Relaxed structures: P63/mmc Mg(0001) on Pm-3m Po(100)

15 cells of Mg(0001) on 12 of Po(100), with [11-20] along [011]; the film is strained by +3.4% and −0.5% in the plane and −0.7% along its normal. The learned potential PET-MAD placed the film on the substrate, for up to three pairs of terminations. DFT then relaxed up to 6 Å on each side of the interface, with the rest of the substrate held and the rest of the film rigid, and the same atoms of each slab alone.

The interface (Mg75Po48), relaxed in r2SCAN+rVV10:
123
Lattice="6.6302 6.6302 0 -13.2604 6.6302 0 0 0 38.4" pbc="T T F"
Po -3.326 3.278 7.663
Po -0.011 3.278 7.663
Po -9.956 6.593 7.663
Po -6.641 6.593 7.663
Po -3.326 6.593 7.663
Po -0.011 6.593 7.663
Po 3.304 6.593 7.663
Po -9.956 9.908 7.663
Po -6.641 9.908 7.663
Po -3.326 9.908 7.663
Po -0.011 9.908 7.663
Po -6.641 13.223 7.663
Po -3.31 3.299 11.099
Po 0.005 3.299 11.099
Po -9.94 6.614 11.099
Po -6.625 6.614 11.099
Po -3.31 6.614 11.099
Po 0.005 6.614 11.099
Po 3.32 6.614 11.099
Po -9.94 9.929 11.099
Po -6.625 9.929 11.099
Po -3.31 9.929 11.099
Po 0.005 9.929 11.099
Po -6.625 13.244 11.099
Po 3.314 3.364 14.242
Po -6.603 6.626 14.244
Po 0.006 0.006 14.304
Po -3.325 3.283 14.318
Po 0.005 3.331 14.315
Po -9.951 6.593 14.259
Po -3.295 6.666 14.312
Po 3.321 6.66 14.325
Po 0.024 9.928 14.328
Po -6.645 9.954 14.252
Po -3.292 9.955 14.337
Po -0.014 6.638 14.353
Po -6.803 6.773 17.738
Po 3.171 3.43 17.765
Po -10.034 6.853 17.809
Po -6.891 10.005 17.79
Po -3.562 3.54 17.944
Po -3.506 6.819 17.925
Po -0.173 3.336 17.988
Po -6.825 3.487 17.957
Po 6.548 6.663 17.955
Po 3.25 6.754 17.987
Po -3.546 10.156 18.038
Po -0.086 6.693 18.072
Mg -5.086 11.786 20.38
Mg 0.653 1.631 20.517
Mg -2.421 2.492 20.518
Mg 5.055 6.045 20.546
Mg -1.934 10.874 20.546
Mg -5.472 3.379 20.607
Mg -0.208 4.723 20.623
Mg -3.31 5.55 20.599
Mg -6.386 6.457 20.631
Mg 1.977 6.91 20.645
Mg -9.468 7.349 20.643
Mg -1.092 7.802 20.621
Mg -4.182 8.622 20.56
Mg 2.905 3.799 20.67
Mg -7.276 9.541 20.655
Mg -1.133 1.2 23.034
Mg -11.315 6.928 23.04
Mg -3.795 10.494 23.048
Mg -6.857 11.378 23.042
Mg 1.081 3.388 23.097
Mg -2.005 4.281 23.068
Mg -5.095 5.162 23.083
Mg 3.303 5.608 23.104
Mg -8.201 6.027 23.084
Mg 0.199 6.491 23.133
Mg -2.886 7.386 23.091
Mg -5.96 8.261 23.088
Mg 2.415 8.705 23.076
Mg -9.069 9.128 23.117
Mg -0.692 9.589 23.094
Mg 0.681 1.602 25.623
Mg -2.413 2.486 25.623
Mg -5.507 3.369 25.623
Mg 2.891 3.812 25.623
Mg -0.203 4.696 25.623
Mg -3.297 5.58 25.623
Mg 5.101 6.022 25.623
Mg -6.391 6.464 25.623
Mg 2.007 6.906 25.623
Mg -9.486 7.348 25.623
Mg -1.087 7.79 25.623
Mg -4.181 8.674 25.623
Mg -7.276 9.558 25.623
Mg -1.971 10.884 25.623
Mg -5.065 11.768 25.623
Mg -1.119 1.188 28.201
Mg 1.091 3.398 28.201
Mg -2.003 4.282 28.201
Mg -5.098 5.166 28.201
Mg 3.301 5.608 28.201
Mg -8.192 6.05 28.201
Mg 0.207 6.492 28.201
Mg -11.286 6.934 28.201
Mg -2.888 7.376 28.201
Mg -5.982 8.26 28.201
Mg 2.417 8.702 28.201
Mg -9.076 9.144 28.201
Mg -0.677 9.586 28.201
Mg -3.772 10.47 28.201
Mg -6.866 11.354 28.201
Mg 0.68 1.602 30.798
Mg -2.414 2.486 30.798
Mg -5.508 3.37 30.798
Mg 2.89 3.812 30.798
Mg -0.204 4.696 30.798
Mg -3.298 5.58 30.798
Mg 5.1 6.022 30.798
Mg -6.392 6.464 30.798
Mg 2.006 6.906 30.798
Mg -9.486 7.348 30.798
Mg -1.088 7.79 30.798
Mg -4.182 8.674 30.798
Mg -7.276 9.558 30.798
Mg -1.972 10.884 30.798
Mg -5.066 11.768 30.798

The strained slab of P63/mmc Mg(0001) alone (Mg75), relaxed in r2SCAN+rVV10:
75
Lattice="6.6302 6.6302 0 -13.2604 6.6302 0 0 0 24" pbc="T T F"
Mg 0.68 1.6 6.831
Mg -2.413 2.484 6.828
Mg -5.503 3.369 6.832
Mg 2.892 3.81 6.829
Mg -0.204 4.695 6.83
Mg -3.297 5.578 6.829
Mg 5.098 6.021 6.829
Mg -6.393 6.464 6.83
Mg 2.006 6.905 6.83
Mg -9.486 7.348 6.83
Mg -1.087 7.789 6.827
Mg -4.181 8.671 6.829
Mg -7.275 9.559 6.828
Mg -1.97 10.883 6.833
Mg -5.064 11.767 6.833
Mg -1.123 1.195 9.425
Mg 1.09 3.405 9.424
Mg -2.006 4.286 9.424
Mg -5.101 5.173 9.425
Mg 3.298 5.614 9.425
Mg -8.195 6.055 9.426
Mg 0.202 6.5 9.425
Mg -11.287 6.939 9.425
Mg -2.89 7.38 9.426
Mg -5.985 8.266 9.424
Mg 2.414 8.707 9.426
Mg -9.078 9.149 9.425
Mg -0.68 9.592 9.426
Mg -3.775 10.473 9.426
Mg -6.87 11.362 9.425
Mg 0.686 1.598 11.998
Mg -2.409 2.482 11.998
Mg -5.503 3.366 11.998
Mg 2.896 3.808 11.998
Mg -0.199 4.692 11.998
Mg -3.293 5.576 11.998
Mg 5.106 6.018 11.998
Mg -6.387 6.46 11.998
Mg 2.012 6.902 11.998
Mg -9.481 7.344 11.998
Mg -1.082 7.786 11.998
Mg -4.177 8.67 11.998
Mg -7.271 9.554 11.998
Mg -1.966 10.88 11.998
Mg -5.061 11.764 11.998
Mg -1.115 1.184 14.576
Mg 1.095 3.394 14.576
Mg -1.999 4.278 14.576
Mg -5.093 5.162 14.576
Mg 3.306 5.604 14.576
Mg -8.187 6.046 14.576
Mg 0.211 6.488 14.576
Mg -11.281 6.93 14.576
Mg -2.883 7.372 14.576
Mg -5.977 8.256 14.576
Mg 2.422 8.698 14.576
Mg -9.071 9.14 14.576
Mg -0.673 9.582 14.576
Mg -3.767 10.466 14.576
Mg -6.861 11.351 14.576
Mg 0.685 1.598 17.172
Mg -2.409 2.482 17.172
Mg -5.504 3.366 17.172
Mg 2.895 3.809 17.172
Mg -0.199 4.692 17.172
Mg -3.293 5.577 17.172
Mg 5.105 6.019 17.172
Mg -6.388 6.461 17.172
Mg 2.011 6.903 17.172
Mg -9.482 7.345 17.172
Mg -1.083 7.787 17.172
Mg -4.177 8.671 17.172
Mg -7.272 9.555 17.172
Mg -1.967 10.881 17.172
Mg -5.062 11.765 17.172
